Relaxed structures from a DFT study of the Σ19 (116)[1-10] symmetric tilt grain boundary in fcc Ir

They can include metastable forms and reference structures, such as a clean host or a free molecule. Learned potentials proposed many of the starting structures, and made any amorphous part.

One form of the boundary (Ir84), relaxed in r2SCAN:
84
Lattice="2.7188 0 0 0 16.7599 0 0 0 26.8453" pbc="T T T"
Ir 0 10.735 0.114
Ir 1.359 3.788 0.278
Ir 0 13.453 0.587
Ir 0 16.123 1.072
Ir 1.359 6.411 1.167
Ir 0 1.969 1.666
Ir 1.359 9.017 1.762
Ir 1.359 11.687 2.247
Ir 0 4.592 2.555
Ir 1.359 14.404 2.72
Ir 1.359 0.253 3.208
Ir 0 7.266 3.425
Ir 1.359 2.74 3.878
Ir 0 9.934 3.904
Ir 0 12.707 4.322
Ir 1.359 5.369 4.795
Ir 0 15.45 4.882
Ir 1.359 8.134 5.65
Ir 1.359 0.905 5.931
Ir 0 3.292 6.033
Ir 1.359 11 5.967
Ir 1.359 13.723 6.448
Ir 0 5.867 7.065
Ir 0 15.877 7.489
Ir 0 9.44 7.634
Ir 0 12.072 8.012
Ir 1.359 3.692 8.244
Ir 1.359 1.06 8.623
Ir 1.359 7.497 8.767
Ir 1.359 14.247 9.191
Ir 0 5.343 9.808
Ir 1.359 11.672 10.224
Ir 0 2.621 10.289
Ir 0 9.285 10.325
Ir 0 16.514 10.606
Ir 1.359 7.07 11.374
Ir 0 13.749 11.461
Ir 1.359 4.328 11.935
Ir 1.359 1.554 12.352
Ir 0 11.12 12.378
Ir 1.359 15.646 12.831
Ir 0 8.633 13.048
Ir 0 6.024 13.536
Ir 1.359 12.972 13.701
Ir 0 3.307 14.009
Ir 0 0.637 14.494
Ir 1.359 10.349 14.59
Ir 0 14.791 15.089
Ir 1.359 7.743 15.184
Ir 1.359 5.073 15.669
Ir 0 12.168 15.978
Ir 1.359 2.355 16.143
Ir 1.359 16.506 16.63
Ir 0 9.493 16.848
Ir 0 6.826 17.327
Ir 1.359 14.02 17.3
Ir 0 4.052 17.744
Ir 1.359 11.391 18.218
Ir 0 1.31 18.304
Ir 1.359 8.626 19.072
Ir 1.359 5.759 19.389
Ir 1.359 15.855 19.354
Ir 0 13.468 19.455
Ir 1.359 3.037 19.871
Ir 0 10.893 20.488
Ir 0 0.883 20.912
Ir 0 7.319 21.056
Ir 0 4.688 21.434
Ir 1.359 13.068 21.667
Ir 1.359 15.699 22.045
Ir 1.359 9.263 22.19
Ir 1.359 2.513 22.614
Ir 0 11.416 23.23
Ir 1.359 5.088 23.646
Ir 0 7.475 23.747
Ir 0 14.139 23.712
Ir 0 0.246 24.029
Ir 1.359 9.69 24.797
Ir 0 3.011 24.883
Ir 1.359 12.432 25.357
Ir 0 5.64 25.801
Ir 1.359 15.206 25.774
Ir 1.359 1.113 26.254
Ir 0 8.127 26.471

One form of the boundary (Ir90), relaxed in r2SCAN:
90
Lattice="2.7188 0 0 0 16.7599 0 0 0 28.7476" pbc="T T T"
Ir 2.039 12.57 0.069
Ir 0.68 5.54 0.293
Ir 0.68 8.185 0.83
Ir 2.039 15.164 0.818
Ir 2.039 1.079 1.468
Ir 0.68 10.803 1.574
Ir 2.039 3.826 1.928
Ir 2.039 6.466 2.397
Ir 0.68 13.412 2.411
Ir 2.039 8.982 2.992
Ir 0.68 16.051 3.022
Ir 0.68 2.133 3.514
Ir 2.039 11.561 3.856
Ir 0.68 4.885 4.068
Ir 2.039 14.254 4.681
Ir 2.039 0.382 5.073
Ir 2.039 7.117 5.097
Ir 0.68 9.501 5.156
Ir 2.039 3.128 5.635
Ir 0.68 12.059 6.138
Ir 0.68 5.28 6.65
Ir 0.68 15.567 6.705
Ir 0.68 1.434 7.136
Ir 2.039 9.814 7.375
Ir 2.039 7.187 7.806
Ir 2.039 13.66 7.861
Ir 2.039 3.679 8.374
Ir 0.68 11.508 8.877
Ir 2.039 1.121 9.356
Ir 0.68 8.762 9.438
Ir 0.68 15.497 9.414
Ir 0.68 5.874 9.831
Ir 2.039 13.265 10.444
Ir 0.68 3.182 10.655
Ir 2.039 10.513 10.998
Ir 0.68 0.602 11.52
Ir 2.039 7.671 11.489
Ir 2.039 5.032 12.101
Ir 0.68 14.846 12.114
Ir 0.68 12.206 12.584
Ir 2.039 2.423 12.937
Ir 0.68 9.459 13.043
Ir 0.68 6.784 13.693
Ir 2.039 16.565 13.681
Ir 2.039 13.92 14.218
Ir 0.68 4.19 14.443
Ir 2.039 11.22 14.667
Ir 0.68 1.596 15.192
Ir 2.039 8.575 15.204
Ir 0.68 15.681 15.842
Ir 2.039 5.957 15.948
Ir 0.68 12.934 16.301
Ir 2.039 3.348 16.785
Ir 0.68 10.294 16.771
Ir 2.039 0.709 17.396
Ir 0.68 7.778 17.366
Ir 2.039 14.627 17.888
Ir 0.68 5.198 18.23
Ir 2.039 11.875 18.441
Ir 0.68 2.506 19.054
Ir 0.68 16.378 19.447
Ir 2.039 7.259 19.529
Ir 0.68 9.643 19.471
Ir 0.68 13.632 20.008
Ir 2.039 4.701 20.512
Ir 2.039 11.48 21.024
Ir 2.039 1.192 21.079
Ir 2.039 15.326 21.51
Ir 0.68 6.946 21.749
Ir 0.68 3.1 22.235
Ir 0.68 9.572 22.18
Ir 0.68 13.081 22.747
Ir 2.039 5.252 23.251
Ir 0.68 15.639 23.73
Ir 2.039 1.263 23.788
Ir 2.039 7.998 23.812
Ir 2.039 10.886 24.205
Ir 0.68 3.495 24.818
Ir 2.039 13.578 25.029
Ir 0.68 6.247 25.371
Ir 0.68 9.089 25.863
Ir 2.039 16.158 25.893
Ir 2.039 1.914 26.488
Ir 0.68 11.728 26.474
Ir 2.039 4.554 26.958
Ir 0.68 14.336 27.311
Ir 2.039 7.301 27.417
Ir 0.68 0.195 28.055
Ir 2.039 9.976 28.067
Ir 0.68 2.84 28.592

One form of the boundary (Ir88), relaxed in r2SCAN:
88
Lattice="2.7188 0 0 0 16.7599 0 0 0 28.1628" pbc="T T T"
Ir 0 12.131 0.015
Ir 1.359 5.103 0.429
Ir 0 14.782 0.569
Ir 0 0.651 1.104
Ir 1.359 7.729 1.117
Ir 1.359 10.358 1.652
Ir 0 3.277 1.792
Ir 1.359 13.009 2.206
Ir 0 5.949 2.629
Ir 1.359 15.698 2.733
Ir 1.359 1.549 3.269
Ir 0 8.592 3.339
Ir 0 11.258 3.83
Ir 1.359 4.066 3.955
Ir 0 13.992 4.321
Ir 1.359 6.751 4.852
Ir 0 16.735 4.902
Ir 1.359 9.491 5.556
Ir 1.359 12.254 5.934
Ir 1.359 2.231 5.983
Ir 0 4.637 6.094
Ir 1.359 15.005 6.452
Ir 0 7.159 7.134
Ir 0 0.406 7.501
Ir 0 10.691 7.61
Ir 0 13.325 7.98
Ir 1.359 4.945 8.323
Ir 1.359 2.311 8.693
Ir 1.359 8.786 8.802
Ir 1.359 15.539 9.168
Ir 0 6.625 9.851
Ir 1.359 13.017 10.208
Ir 0 10.611 10.319
Ir 0 3.874 10.369
Ir 0 1.111 10.747
Ir 1.359 8.355 11.4
Ir 0 15.131 11.45
Ir 1.359 5.612 11.981
Ir 0 12.446 12.348
Ir 1.359 2.878 12.473
Ir 1.359 0.212 12.964
Ir 0 9.929 13.034
Ir 0 7.318 13.57
Ir 1.359 14.329 13.673
Ir 0 4.629 14.097
Ir 1.359 11.657 14.51
Ir 0 1.978 14.65
Ir 1.359 9.031 15.199
Ir 0 16.108 15.185
Ir 1.359 6.402 15.734
Ir 0 13.483 15.874
Ir 1.359 3.751 16.287
Ir 0 10.811 16.711
Ir 1.359 1.062 16.814
Ir 0 8.168 17.42
Ir 1.359 15.211 17.35
Ir 0 5.502 17.911
Ir 1.359 12.693 18.036
Ir 0 2.768 18.403
Ir 1.359 10.008 18.934
Ir 0 0.025 18.984
Ir 1.359 7.269 19.637
Ir 1.359 4.506 20.015
Ir 1.359 14.529 20.065
Ir 0 12.123 20.176
Ir 1.359 1.755 20.533
Ir 0 9.601 21.216
Ir 0 16.354 21.582
Ir 0 6.068 21.691
Ir 0 3.435 22.061
Ir 1.359 11.815 22.404
Ir 1.359 14.448 22.774
Ir 1.359 7.974 22.883
Ir 1.359 1.221 23.25
Ir 0 10.135 23.932
Ir 1.359 3.743 24.29
Ir 0 6.149 24.401
Ir 0 12.885 24.45
Ir 0 15.649 24.828
Ir 0 1.628 25.531
Ir 1.359 8.405 25.482
Ir 1.359 11.148 26.063
Ir 0 4.313 26.429
Ir 1.359 13.882 26.554
Ir 1.359 16.548 27.045
Ir 0 6.831 27.115
Ir 0 9.442 27.651
Ir 1.359 2.431 27.755

One form of the boundary (Ir84), relaxed in r2SCAN:
84
Lattice="2.7188 0 0 0 16.7599 0 0 0 26.7675" pbc="T T T"
Ir 0 4.639 0.126
Ir 1.359 14.438 0.267
Ir 0 7.371 0.839
Ir 1.359 0.295 0.972
Ir 0 10.006 1.36
Ir 1.359 2.818 1.597
Ir 0 12.681 1.838
Ir 1.359 5.59 2.29
Ir 0 15.292 2.428
Ir 1.359 8.256 3.006
Ir 0 1.127 3.334
Ir 1.359 10.967 3.469
Ir 0 3.771 3.648
Ir 1.359 13.645 4.007
Ir 0 6.31 4.513
Ir 0 15.767 5.003
Ir 0 9.391 5.135
Ir 0 11.979 5.554
Ir 1.359 1.042 5.848
Ir 1.359 3.627 5.82
Ir 1.359 7.561 6.4
Ir 1.359 14.229 6.755
Ir 0 5.342 7.233
Ir 0 2.377 7.774
Ir 1.359 11.707 7.769
Ir 0 9.353 7.9
Ir 0 16.402 8.124
Ir 1.359 6.981 8.902
Ir 0 13.729 9.031
Ir 1.359 4.196 9.333
Ir 1.359 1.438 9.878
Ir 0 11.118 9.923
Ir 1.359 15.583 10.449
Ir 0 8.592 10.515
Ir 0 5.918 10.963
Ir 1.359 12.954 11.283
Ir 0 3.22 11.467
Ir 0 0.566 12.097
Ir 1.359 10.301 12.078
Ir 1.359 7.644 12.596
Ir 0 14.743 12.727
Ir 1.359 4.993 13.102
Ir 0 12.121 13.51
Ir 1.359 2.322 13.65
Ir 0 9.389 14.223
Ir 1.359 16.465 14.355
Ir 0 6.754 14.744
Ir 1.359 13.942 14.981
Ir 0 4.079 15.221
Ir 1.359 11.17 15.674
Ir 0 1.468 15.811
Ir 1.359 8.504 16.39
Ir 0 15.632 16.717
Ir 1.359 5.792 16.852
Ir 0 12.989 17.032
Ir 1.359 3.115 17.391
Ir 0 10.45 17.896
Ir 0 0.993 18.387
Ir 0 7.368 18.519
Ir 0 4.78 18.938
Ir 1.359 13.133 19.204
Ir 1.359 15.718 19.232
Ir 1.359 9.199 19.784
Ir 1.359 2.531 20.139
Ir 0 11.418 20.616
Ir 1.359 5.053 21.152
Ir 0 14.383 21.157
Ir 0 7.406 21.284
Ir 0 0.358 21.508
Ir 1.359 9.779 22.285
Ir 0 3.031 22.414
Ir 1.359 12.564 22.717
Ir 0 5.642 23.307
Ir 1.359 15.322 23.262
Ir 1.359 1.177 23.833
Ir 0 8.168 23.899
Ir 0 10.842 24.346
Ir 1.359 3.806 24.667
Ir 0 13.54 24.851
Ir 1.359 6.459 25.462
Ir 0 16.194 25.481
Ir 1.359 9.116 25.98
Ir 0 2.017 26.111
Ir 1.359 11.767 26.485

The cleaved cell (Ir84), relaxed in r2SCAN:
84
Lattice="2.7188 0 0 0 16.7599 0 0 0 39.8453" pbc="T T F"
Ir 1.361 3.418 6.265
Ir 0.002 12.943 6.32
Ir 1.361 0.767 6.791
Ir 1.361 14.893 7.259
Ir 0.002 5.119 7.74
Ir 1.361 11.49 7.958
Ir 0.002 2.489 8.291
Ir 0.002 9.242 8.449
Ir 0.002 16.594 8.836
Ir 1.361 6.957 9.155
Ir 0.002 13.859 9.395
Ir 1.361 4.261 9.905
Ir 0.002 11.161 10.207
Ir 1.361 1.588 10.449
Ir 0.002 8.57 10.918
Ir 1.361 15.628 10.94
Ir 0.002 5.995 11.449
Ir 1.361 12.969 11.581
Ir 0.002 3.328 12.031
Ir 1.361 10.347 12.445
Ir 0.002 0.618 12.545
Ir 1.361 7.743 13.065
Ir 0.002 14.748 13.114
Ir 1.361 5.092 13.621
Ir 0.002 12.139 13.88
Ir 1.361 2.355 14.156
Ir 0.002 9.491 14.727
Ir 1.361 16.471 14.66
Ir 0.002 6.846 15.264
Ir 1.361 13.958 15.278
Ir 0.002 4.079 15.708
Ir 1.361 11.366 16.145
Ir 0.002 1.295 16.298
Ir 1.361 8.638 16.965
Ir 1.361 5.781 17.33
Ir 0.002 13.432 17.44
Ir 1.361 15.822 17.36
Ir 1.361 3.05 17.836
Ir 0.002 10.864 18.416
Ir 0.002 0.894 18.89
Ir 0.002 7.346 18.982
Ir 0.002 4.717 19.374
Ir 1.361 13.123 19.66
Ir 1.361 9.265 20.137
Ir 1.361 15.748 20.066
Ir 1.361 2.515 20.574
Ir 0.002 11.422 21.152
Ir 1.361 5.053 21.592
Ir 0.002 7.438 21.682
Ir 0.002 14.189 21.728
Ir 0.002 0.227 22.104
Ir 1.361 9.684 22.723
Ir 0.002 2.953 22.867
Ir 1.361 12.413 23.277
Ir 0.002 5.566 23.746
Ir 1.361 15.221 23.813
Ir 1.361 1.098 24.341
Ir 0.002 8.1 24.378
Ir 0.002 10.73 24.878
Ir 1.361 3.719 25.117
Ir 0.002 13.43 25.353
Ir 1.361 6.379 25.899
Ir 0.002 16.124 26.003
Ir 1.361 9.021 26.515
Ir 0.002 1.957 26.644
Ir 1.361 11.671 27.023
Ir 0.002 4.579 27.336
Ir 1.361 14.334 27.503
Ir 0.002 7.227 28.072
Ir 1.361 0.22 28.309
Ir 0.002 9.932 28.664
Ir 1.361 2.808 28.803
Ir 0.002 12.56 29.18
Ir 1.361 5.444 29.568
Ir 0.002 15.143 29.6
Ir 1.361 8.156 30.175
Ir 1.361 1.321 30.932
Ir 1.361 10.899 30.851
Ir 0.002 3.608 30.986
Ir 1.361 13.594 31.271
Ir 0.002 6.218 31.724
Ir 0.002 16.076 31.851
Ir 0.002 9.092 32.255
Ir 1.361 7.342 33.58

The cleaved cell (Ir84), relaxed in r2SCAN:
84
Lattice="2.7188 0 0 0 16.7599 0 0 0 39.8453" pbc="T T F"
Ir 1.361 3.398 6.286
Ir 1.361 0.704 6.8
Ir 1.361 14.801 7.397
Ir 0.002 5.112 7.749
Ir 1.361 11.75 8.129
Ir 0.002 2.451 8.285
Ir 0.002 9.366 8.451
Ir 0.002 16.536 8.853
Ir 1.361 7.004 9.121
Ir 0.002 13.784 9.399
Ir 1.361 4.249 9.9
Ir 0.002 11.19 10.281
Ir 1.361 1.548 10.434
Ir 0.002 8.584 10.892
Ir 1.361 15.615 10.975
Ir 0.002 5.995 11.432
Ir 1.361 12.98 11.67
Ir 0.002 3.321 12.026
Ir 1.361 10.346 12.461
Ir 0.002 0.629 12.57
Ir 1.361 7.745 13.049
Ir 0.002 14.761 13.146
Ir 1.361 5.097 13.614
Ir 0.002 12.129 13.927
Ir 1.361 2.357 14.159
Ir 0.002 9.489 14.745
Ir 1.361 16.481 14.687
Ir 0.002 6.843 15.254
Ir 1.361 13.963 15.307
Ir 0.002 4.083 15.708
Ir 1.361 11.359 16.18
Ir 0.002 1.318 16.315
Ir 1.361 8.62 16.969
Ir 1.361 5.795 17.331
Ir 1.361 15.835 17.377
Ir 0.002 13.444 17.465
Ir 1.361 3.069 17.848
Ir 0.002 10.89 18.456
Ir 0.002 0.912 18.906
Ir 0.002 7.361 18.986
Ir 0.002 4.736 19.386
Ir 1.361 13.138 19.686
Ir 1.361 9.274 20.149
Ir 1.361 15.768 20.088
Ir 1.361 2.53 20.587
Ir 0.002 11.436 21.18
Ir 1.361 5.062 21.611
Ir 0.002 7.444 21.699
Ir 0.002 14.205 21.748
Ir 0.002 0.234 22.129
Ir 1.361 9.7 22.733
Ir 0.002 2.966 22.884
Ir 1.361 12.433 23.301
Ir 0.002 5.572 23.77
Ir 1.361 15.232 23.838
Ir 1.361 1.112 24.357
Ir 0.002 8.103 24.371
Ir 0.002 10.743 24.899
Ir 1.361 3.729 25.137
Ir 0.002 13.45 25.38
Ir 1.361 6.393 25.928
Ir 0.002 16.136 26.031
Ir 1.361 9.018 26.486
Ir 0.002 1.967 26.663
Ir 1.361 11.677 27.037
Ir 0.002 4.6 27.362
Ir 1.361 14.35 27.548
Ir 0.002 7.256 28.102
Ir 1.361 0.238 28.331
Ir 0.002 9.915 28.649
Ir 1.361 2.823 28.809
Ir 0.002 12.597 29.16
Ir 1.361 5.471 29.597
Ir 0.002 15.153 29.64
Ir 1.361 8.166 30.247
Ir 1.361 10.855 30.741
Ir 1.361 1.343 30.94
Ir 0.002 3.617 30.992
Ir 1.361 13.723 31.533
Ir 0.002 6.221 31.749
Ir 0.002 16.122 31.897
Ir 0.002 9.263 32.454
Ir 0.002 11.867 32.723
Ir 1.361 7.413 33.56
